Relaxed crystal structures

Ti2RhCu2Ge2Si2 (P4/mmm), relaxed in r2SCAN:
{"group": "P4/mmm", "cell": {"a": 3.475, "c": 10.676}, "sites": [["Ti", "2g", 0, 0, 0.2797], ["Rh", "1a", 0, 0, 0], ["Cu", "2e", 0, 0.5, 0.5], ["Ge", "2h", 0.5, 0.5, 0.1217], ["Si", "2h", 0.5, 0.5, 0.346]]}

Ti2RhCu2Ge2Si2 (Cmce), relaxed in r2SCAN:
{"group": "Cmce", "cell": {"a": 5.303, "b": 13.689, "c": 7.089}, "sites": [["Ti", "8f", 0, 0.1066, 0.5893], ["Rh", "4a", 0, 0, 0], ["Cu", "8e", 0.25, 0.2346, 0.25], ["Ge", "8e", 0.25, 0.0615, 0.25], ["Si", "8f", 0, 0.179, 0.9668]]}

Ti2RhCu2Ge2Si2 (Cmce), relaxed in r2SCAN:
{"group": "Cmce", "cell": {"a": 5.118, "b": 14.421, "c": 6.94}, "sites": [["Ti", "8f", 0, 0.0975, 0.5941], ["Rh", "4a", 0, 0, 0], ["Cu", "8e", 0.25, 0.2264, 0.25], ["Si", "8e", 0.25, 0.0619, 0.25], ["Ge", "8f", 0, 0.1726, 0.9608]]}

Ti2RhCu2Ge2Si2 (P4/nmm), relaxed in r2SCAN:
{"group": "P4/nmm", "origin": 2, "cell": {"a": 3.658, "c": 19.024}, "sites": [["Rh", "2c", 0.25, 0.25, 0.9719], ["Si", "4f", 0.75, 0.25, 0.1068], ["Ti", "2c", 0.25, 0.25, 0.2099], ["Ge", "2c", 0.25, 0.25, 0.7601], ["Cu", "4f", 0.75, 0.25, 0.3298], ["Ge", "2c", 0.25, 0.25, 0.5799], ["Ti", "2c", 0.25, 0.25, 0.4438]]}

Ti2RhCu2Ge2Si2 (Cmcm), relaxed in r2SCAN:
{"group": "Cmcm", "cell": {"a": 3.7, "b": 37.337, "c": 3.7}, "sites": [["Cu", "4c", 0, 0.0227, 0.25], ["Cu", "4c", 0.5, 0.0234, 0.75], ["Ge", "4c", 0.5, 0.0668, 0.25], ["Ti", "4c", 0, 0.0836, 0.75], ["Si", "4c", 0, 0.1363, 0.25], ["Si", "4c", 0.5, 0.1363, 0.75], ["Ti", "4c", 0.5, 0.1896, 0.25], ["Ge", "4c", 0, 0.2057, 0.75], ["Rh", "4c", 0, 0.2498, 0.25]]}

Ti2RhCu2Ge2Si2 (P4/nmm), relaxed in r2SCAN:
{"group": "P4/nmm", "origin": 2, "cell": {"a": 3.66, "c": 77.85}, "sites": [["Rh", "2c", 0.75, 0.75, 0.0074], ["Si", "4f", 0.75, 0.25, 0.0261], ["Rh", "2c", 0.25, 0.25, 0.0472], ["Si", "4f", 0.75, 0.25, 0.0682], ["Rh", "2c", 0.75, 0.75, 0.0893], ["Si", "4f", 0.75, 0.25, 0.11], ["Rh", "2c", 0.25, 0.25, 0.1307], ["Si", "4f", 0.75, 0.25, 0.152], ["Ti", "2c", 0.75, 0.75, 0.1769], ["Ge", "2c", 0.25, 0.25, 0.1846], ["Cu", "4f", 0.75, 0.25, 0.2063], ["Ge", "2c", 0.25, 0.25, 0.2284], ["Ti", "2c", 0.75, 0.75, 0.2343], ["Ti", "2c", 0.25, 0.25, 0.2617], ["Ge", "2c", 0.75, 0.75, 0.2676], ["Cu", "4f", 0.75, 0.25, 0.29], ["Ge", "2c", 0.75, 0.75, 0.3123], ["Ti", "2c", 0.25, 0.25, 0.3183], ["Ti", "2c", 0.75, 0.75, 0.3456], ["Ge", "2c", 0.25, 0.25, 0.3516], ["Cu", "4f", 0.75, 0.25, 0.374], ["Ge", "2c", 0.25, 0.25, 0.3963], ["Ti", "2c", 0.75, 0.75, 0.4023], ["Ti", "2c", 0.25, 0.25, 0.4296], ["Ge", "2c", 0.75, 0.75, 0.4357], ["Cu", "4f", 0.75, 0.25, 0.458], ["Ge", "2c", 0.75, 0.75, 0.4803], ["Ti", "2c", 0.25, 0.25, 0.4864]]}

Ti2RhCu2Ge2Si2 (P4mm), relaxed in r2SCAN:
{"group": "P4mm", "cell": {"a": 3.63, "c": 9.856}, "sites": [["Si", "2c", 0.5, 0, 0], ["Ti", "1a", 0, 0, 0.2002], ["Ge", "1b", 0.5, 0.5, 0.2584], ["Cu", "2c", 0.5, 0, 0.4334], ["Ge", "1b", 0.5, 0.5, 0.6013], ["Ti", "1a", 0, 0, 0.6666], ["Rh", "1b", 0.5, 0.5, 0.8457]]}

Ti2RhCu2Ge2Si2 (Pnma), relaxed in r2SCAN:
{"group": "Pnma", "cell": {"a": 6.292, "b": 12.645, "c": 6.435}, "sites": [["Rh", "4c", 0.3077, 0.25, 0.0087], ["Cu", "8d", 0.1418, 0.128, 0.3652], ["Ti", "8d", 0.9761, 0.0958, 0.8119], ["Si", "4c", 0.949, 0.25, 0.1235], ["Si", "4c", 0.1854, 0.25, 0.6475], ["Ge", "8d", 0.2055, 0.9579, 0.5541]]}

Ti2RhCu2Ge2Si2 (P212121), relaxed in r2SCAN:
{"group": "P2_12_12_1", "cell": {"a": 6.346, "b": 12.817, "c": 6.328}, "sites": [["Cu", "4a", 0.304, 0.2444, 0.2434], ["Rh", "4a", 0.1137, 0.1377, 0.584], ["Cu", "4a", 0.1395, 0.3693, 0.6046], ["Ti", "4a", 0.9816, 0.1051, 0.0803], ["Ti", "4a", 0.9792, 0.3987, 0.0635], ["Si", "4a", 0.9416, 0.2594, 0.3703], ["Si", "4a", 0.1814, 0.2491, 0.8919], ["Ge", "4a", 0.1958, 0.9667, 0.8017], ["Ge", "4a", 0.2034, 0.537, 0.7917]]}

Ti2RhCu2Ge2Si2 (Pnma), no spin, relaxed in r2SCAN:
{"group": "Pnma", "cell": {"a": 6.172, "b": 11.127, "c": 7.616}, "sites": [["Rh", "4c", 0.3338, 0.25, 0.9147], ["Cu", "8d", 0.176, 0.1352, 0.3626], ["Ti", "8d", 0.0046, 0.0739, 0.8156], ["Si", "4c", 0.0178, 0.25, 0.0982], ["Si", "4c", 0.2131, 0.25, 0.6304], ["Ge", "8d", 0.1911, 0.9491, 0.5548]]}

Ti2RhCu2Ge2Si2 (P212121), relaxed in r2SCAN:
{"group": "P2_12_12_1", "cell": {"a": 6.198, "b": 11.178, "c": 7.428}, "sites": [["Cu", "4a", 0.3449, 0.2471, 0.1883], ["Rh", "4a", 0.1769, 0.1207, 0.6209], ["Cu", "4a", 0.173, 0.3833, 0.6323], ["Ti", "4a", 0.0045, 0.0757, 0.0516], ["Ti", "4a", 0.0179, 0.4202, 0.0737], ["Ge", "4a", 0.021, 0.2513, 0.3743], ["Ge", "4a", 0.2218, 0.2527, 0.8896], ["Si", "4a", 0.2044, 0.9436, 0.8116], ["Si", "4a", 0.1878, 0.5564, 0.8161]]}

Ti2RhCu2Ge2Si2 (P212121), no spin, relaxed in r2SCAN:
{"group": "P2_12_12_1", "cell": {"a": 6.262, "b": 11.179, "c": 7.341}, "sites": [["Cu", "4a", 0.3353, 0.2453, 0.1736], ["Rh", "4a", 0.1931, 0.1231, 0.6147], ["Cu", "4a", 0.1037, 0.363, 0.592], ["Ti", "4a", 0.0077, 0.0849, 0.0435], ["Ti", "4a", 0.008, 0.4123, 0.0705], ["Ge", "4a", 0.0019, 0.2226, 0.3522], ["Si", "4a", 0.2107, 0.259, 0.8733], ["Si", "4a", 0.215, 0.9486, 0.8015], ["Ge", "4a", 0.1818, 0.5428, 0.8003]]}

Ti2RhCu2Ge2Si2 (Pmmn), relaxed in r2SCAN:
{"group": "Pmmn", "origin": 2, "cell": {"a": 3.659, "b": 3.662, "c": 40.178}, "sites": [["Si", "2b", 0.25, 0.75, -0.0014], ["Rh", "2a", 0.25, 0.25, 0.0378], ["Si", "2b", 0.25, 0.75, 0.0758], ["Rh", "2a", 0.75, 0.75, 0.1125], ["Si", "2b", 0.25, 0.75, 0.1528], ["Si", "2b", 0.75, 0.25, 0.1509], ["Ti", "2a", 0.25, 0.25, 0.1993], ["Ge", "2a", 0.75, 0.75, 0.2145], ["Cu", "2b", 0.25, 0.75, 0.2567], ["Cu", "2b", 0.75, 0.25, 0.2566], ["Ge", "2a", 0.75, 0.75, 0.2993], ["Ti", "2a", 0.25, 0.25, 0.3107], ["Ti", "2a", 0.75, 0.75, 0.3637], ["Ge", "2a", 0.25, 0.25, 0.3753], ["Cu", "2b", 0.25, 0.75, 0.4186], ["Cu", "2b", 0.75, 0.25, 0.4186], ["Ge", "2a", 0.25, 0.25, 0.462], ["Ti", "2a", 0.75, 0.75, 0.4734]]}

Ti2RhCu2Ge2Si2 (P4/nmm), relaxed in r2SCAN:
{"group": "P4/nmm", "origin": 2, "cell": {"a": 3.68, "c": 38.091}, "sites": [["Si", "4f", 0.75, 0.25, 0.0309], ["Rh", "2c", 0.25, 0.25, 0.0676], ["Rh", "2c", 0.75, 0.75, 0.0935], ["Si", "4f", 0.75, 0.25, 0.133], ["Ti", "2c", 0.25, 0.25, 0.1844], ["Ge", "2c", 0.75, 0.75, 0.1998], ["Cu", "4f", 0.75, 0.25, 0.2441], ["Ge", "2c", 0.75, 0.75, 0.2889], ["Ti", "2c", 0.25, 0.25, 0.3008], ["Ti", "2c", 0.75, 0.75, 0.3569], ["Ge", "2c", 0.25, 0.25, 0.3689], ["Cu", "4f", 0.75, 0.25, 0.4144], ["Ge", "2c", 0.25, 0.25, 0.46], ["Ti", "2c", 0.75, 0.75, 0.4719]]}

Ti2RhCu2Ge2Si2 (P4/nmm), no spin, relaxed in r2SCAN:
{"group": "P4/nmm", "origin": 2, "cell": {"a": 3.675, "c": 78.1}, "sites": [["Rh", "2c", 0.75, 0.75, 0.0068], ["Ge", "4f", 0.75, 0.25, 0.0272], ["Rh", "2c", 0.25, 0.25, 0.0494], ["Ge", "4f", 0.75, 0.25, 0.0724], ["Rh", "2c", 0.75, 0.75, 0.0952], ["Ge", "4f", 0.75, 0.25, 0.1173], ["Rh", "2c", 0.25, 0.25, 0.1398], ["Ge", "4f", 0.75, 0.25, 0.1623], ["Ti", "2c", 0.75, 0.75, 0.188], ["Si", "2c", 0.25, 0.25, 0.1963], ["Cu", "4f", 0.75, 0.25, 0.2162], ["Si", "2c", 0.25, 0.25, 0.2367], ["Ti", "2c", 0.75, 0.75, 0.2436], ["Ti", "2c", 0.25, 0.25, 0.2694], ["Si", "2c", 0.75, 0.75, 0.2763], ["Cu", "4f", 0.75, 0.25, 0.2971], ["Si", "2c", 0.75, 0.75, 0.3178], ["Ti", "2c", 0.25, 0.25, 0.3247], ["Ti", "2c", 0.75, 0.75, 0.3506], ["Si", "2c", 0.25, 0.25, 0.3575], ["Cu", "4f", 0.75, 0.25, 0.3782], ["Si", "2c", 0.25, 0.25, 0.399], ["Ti", "2c", 0.75, 0.75, 0.4059], ["Ti", "2c", 0.25, 0.25, 0.4317], ["Si", "2c", 0.75, 0.75, 0.4387], ["Cu", "4f", 0.75, 0.25, 0.4594], ["Si", "2c", 0.75, 0.75, 0.4801], ["Ti", "2c", 0.25, 0.25, 0.4871]]}

Ti2RhCu2Ge2Si2 (Pnma), relaxed in r2SCAN:
{"group": "Pnma", "cell": {"a": 13.487, "b": 3.673, "c": 10.431}, "sites": [["Ti", "4c", 0.0773, 0.25, 0.2023], ["Ti", "4c", 0.316, 0.25, 0.2452], ["Rh", "4c", 0.1448, 0.25, 0.4779], ["Cu", "4c", 0.202, 0.25, 0.9807], ["Cu", "4c", 0.4322, 0.25, 0.4933], ["Ge", "4c", 0.0593, 0.25, 0.8344], ["Ge", "4c", 0.4627, 0.25, 0.0825], ["Si", "4c", 0.2885, 0.25, 0.6199], ["Si", "4c", 0.3314, 0.25, 0.8355]]}

Ti2RhCu2Ge2Si2 (Pnma), no spin, relaxed in r2SCAN:
{"group": "Pnma", "cell": {"a": 13.644, "b": 3.661, "c": 10.523}, "sites": [["Ti", "4c", 0.0748, 0.25, 0.2024], ["Ti", "4c", 0.329, 0.25, 0.2395], ["Rh", "4c", 0.1314, 0.25, 0.4911], ["Cu", "4c", 0.1965, 0.25, 0.9683], ["Cu", "4c", 0.4351, 0.25, 0.4903], ["Si", "4c", 0.0557, 0.25, 0.8379], ["Si", "4c", 0.4658, 0.25, 0.0785], ["Ge", "4c", 0.2852, 0.25, 0.6174], ["Ge", "4c", 0.3364, 0.25, 0.8391]]}
